Relaxed structures: MgPd2Sb

Films of MgPd2Sb with (110) faces were cut to different thicknesses. Each has the bulk's composition, and bare surfaces. The in-plane lattice was held at the bulk's, and all atoms relaxed.

MgPd2Sb (Fm-3m), relaxed in r2SCAN+SOC:
{"group": "Fm-3m", "cell": {"a": 6.488}, "sites": [["Mg", "4a", 0, 0, 0], ["Pd", "8c", 0.25, 0.25, 0.25], ["Sb", "4b", 0, 0, 0.5]]}

The (110) surface of MgPd2Sb (Fm-3m), 4.6 Å film, relaxed in r2SCAN:
8
Lattice="4.5884 0 0 0 6.4889 0 0 0 15.2814" pbc="T T F"
Mg 2.294 3.244 6.403
Sb 2.294 0 6.471
Pd 0 1.569 6.701
Pd 0 4.92 6.701
Pd 2.294 1.675 8.58
Pd 2.294 4.814 8.58
Sb 0 3.244 8.81
Mg 0 0 8.878

The (110) surface of MgPd2Sb (Fm-3m), 4.6 Å film, relaxed in PBEsol:
8
Lattice="4.5628 0 0 0 6.4528 0 0 0 15.2814" pbc="T T F"
Mg 2.281 3.226 6.359
Sb 2.281 0 6.502
Pd 0 1.533 6.702
Pd 0 4.92 6.702
Pd 2.281 1.693 8.58
Pd 2.281 4.759 8.58
Sb 0 3.226 8.78
Mg 0 0 8.922

The (110) surface of MgPd2Sb (Fm-3m), 4.6 Å film, relaxed in r2SCAN+SOC:
8
Lattice="4.588 0 0 0 6.4883 0 0 0 15.2814" pbc="T T F"
Mg 2.294 3.244 6.401
Sb 2.294 0 6.467
Pd 0 1.57 6.704
Pd 0 4.919 6.704
Pd 2.294 1.674 8.577
Pd 2.294 4.814 8.577
Sb 0 3.244 8.814
Mg 0 0 8.88

The (110) surface of MgPd2Sb (Fm-3m), 6.8 Å film, relaxed in r2SCAN:
12
Lattice="4.5884 0 0 0 6.4889 0 0 0 17.5628" pbc="T T F"
Sb 2.294 0 6.316
Mg 2.294 3.244 6.502
Pd 0 1.568 6.687
Pd 0 4.921 6.687
Mg 0 0 8.781
Pd 2.294 1.525 8.781
Sb 0 3.244 8.781
Pd 2.294 4.964 8.781
Pd 0 1.568 10.875
Pd 0 4.921 10.875
Mg 2.294 3.244 11.061
Sb 2.294 0 11.247

The (110) surface of MgPd2Sb (Fm-3m), 6.8 Å film, relaxed in PBEsol:
12
Lattice="4.5628 0 0 0 6.4528 0 0 0 17.5628" pbc="T T F"
Sb 2.281 0 6.392
Mg 2.281 3.226 6.453
Pd 0 1.557 6.673
Pd 0 4.896 6.673
Mg 0 0 8.781
Pd 2.281 1.539 8.781
Sb 0 3.226 8.781
Pd 2.281 4.914 8.781
Pd 0 1.557 10.89
Pd 0 4.896 10.89
Mg 2.281 3.226 11.11
Sb 2.281 0 11.171

The (110) surface of MgPd2Sb (Fm-3m), 6.8 Å film, relaxed in r2SCAN+SOC:
12
Lattice="4.588 0 0 0 6.4883 0 0 0 17.5628" pbc="T T F"
Sb 2.294 0 6.314
Mg 2.294 3.244 6.502
Pd 0 1.568 6.688
Pd 0 4.92 6.688
Mg 0 0 8.781
Pd 2.294 1.525 8.781
Sb 0 3.244 8.781
Pd 2.294 4.964 8.781
Pd 0 1.568 10.875
Pd 0 4.92 10.875
Mg 2.294 3.244 11.061
Sb 2.294 0 11.249

The (110) surface of MgPd2Sb (Fm-3m), 9.1 Å film, relaxed in r2SCAN:
16
Lattice="4.5884 0 0 0 6.4889 0 0 0 19.8442" pbc="T T F"
Sb 2.294 0 6.297
Mg 2.294 3.244 6.507
Pd 0 1.511 6.751
Pd 0 4.978 6.751
Pd 2.294 1.493 8.695
Pd 2.294 4.996 8.695
Sb 0 3.244 8.751
Mg 0 0 8.944
Mg 2.294 3.244 10.9
Sb 2.294 0 11.094
Pd 0 1.752 11.149
Pd 0 4.737 11.149
Pd 2.294 1.733 13.093
Pd 2.294 4.756 13.093
Mg 0 0 13.337
Sb 0 3.244 13.548

The (110) surface of MgPd2Sb (Fm-3m), 9.1 Å film, relaxed in PBEsol:
16
Lattice="4.5628 0 0 0 6.4528 0 0 0 19.8442" pbc="T T F"
Sb 2.281 0 6.335
Mg 2.281 3.226 6.483
Pd 0 1.498 6.751
Pd 0 4.955 6.751
Pd 2.281 1.5 8.7
Pd 2.281 4.953 8.7
Sb 0 3.226 8.754
Mg 0 0 8.944
Mg 2.281 3.226 10.9
Sb 2.281 0 11.09
Pd 0 1.727 11.144
Pd 0 4.726 11.144
Pd 2.281 1.728 13.093
Pd 2.281 4.724 13.093
Mg 0 0 13.361
Sb 0 3.226 13.51

The (110) surface of MgPd2Sb (Fm-3m), 9.1 Å film, relaxed in r2SCAN+SOC:
16
Lattice="4.588 0 0 0 6.4883 0 0 0 19.8442" pbc="T T F"
Sb 2.294 0 6.293
Mg 2.294 3.244 6.508
Pd 0 1.511 6.754
Pd 0 4.978 6.754
Pd 2.294 1.491 8.695
Pd 2.294 4.997 8.695
Sb 0 3.244 8.752
Mg 0 0 8.946
Mg 2.294 3.244 10.898
Sb 2.294 0 11.092
Pd 0 1.753 11.149
Pd 0 4.736 11.149
Pd 2.294 1.734 13.09
Pd 2.294 4.755 13.09
Mg 0 0 13.336
Sb 0 3.244 13.551

The (110) surface of MgPd2Sb (Fm-3m), 11.4 Å film, relaxed in r2SCAN:
20
Lattice="4.5884 0 0 0 6.4889 0 0 0 22.1256" pbc="T T F"
Sb 2.294 0 6.335
Mg 2.294 3.244 6.453
Pd 0 1.517 6.69
Pd 0 4.972 6.69
Pd 2.294 1.567 8.725
Sb 0 3.244 8.715
Pd 2.294 4.922 8.725
Mg 0 0 8.872
Sb 2.294 0 11.063
Pd 0 1.713 11.063
Mg 2.294 3.244 11.063
Pd 0 4.776 11.063
Mg 0 0 13.254
Pd 2.294 1.567 13.401
Sb 0 3.244 13.41
Pd 2.294 4.922 13.401
Pd 0 1.517 15.436
Pd 0 4.972 15.436
Mg 2.294 3.244 15.672
Sb 2.294 0 15.79

The (110) surface of MgPd2Sb (Fm-3m), 11.4 Å film, relaxed in PBEsol:
20
Lattice="4.5628 0 0 0 6.4528 0 0 0 22.1256" pbc="T T F"
Sb 2.281 0 6.384
Mg 2.281 3.226 6.443
Pd 0 1.505 6.705
Pd 0 4.948 6.705
Pd 2.281 1.57 8.734
Sb 0 3.226 8.728
Pd 2.281 4.883 8.734
Mg 0 0 8.887
Sb 2.281 0 11.063
Pd 0 1.699 11.063
Mg 2.281 3.226 11.063
Pd 0 4.754 11.063
Mg 0 0 13.239
Pd 2.281 1.57 13.392
Sb 0 3.226 13.397
Pd 2.281 4.883 13.392
Pd 0 1.505 15.42
Pd 0 4.948 15.42
Sb 2.281 0 15.742
Mg 2.281 3.226 15.682

The (110) surface of MgPd2Sb (Fm-3m), 11.4 Å film, relaxed in r2SCAN+SOC:
20
Lattice="4.588 0 0 0 6.4883 0 0 0 22.1256" pbc="T T F"
Sb 2.294 0 6.332
Mg 2.294 3.244 6.453
Pd 0 1.516 6.691
Pd 0 4.972 6.691
Pd 2.294 1.567 8.724
Sb 0 3.244 8.716
Pd 2.294 4.922 8.724
Mg 0 0 8.874
Sb 2.294 0 11.063
Pd 0 1.715 11.063
Mg 2.294 3.244 11.063
Pd 0 4.774 11.063
Mg 0 0 13.252
Pd 2.294 1.567 13.402
Sb 0 3.244 13.41
Pd 2.294 4.922 13.402
Pd 0 1.516 15.434
Pd 0 4.972 15.434
Mg 2.294 3.244 15.672
Sb 2.294 0 15.794
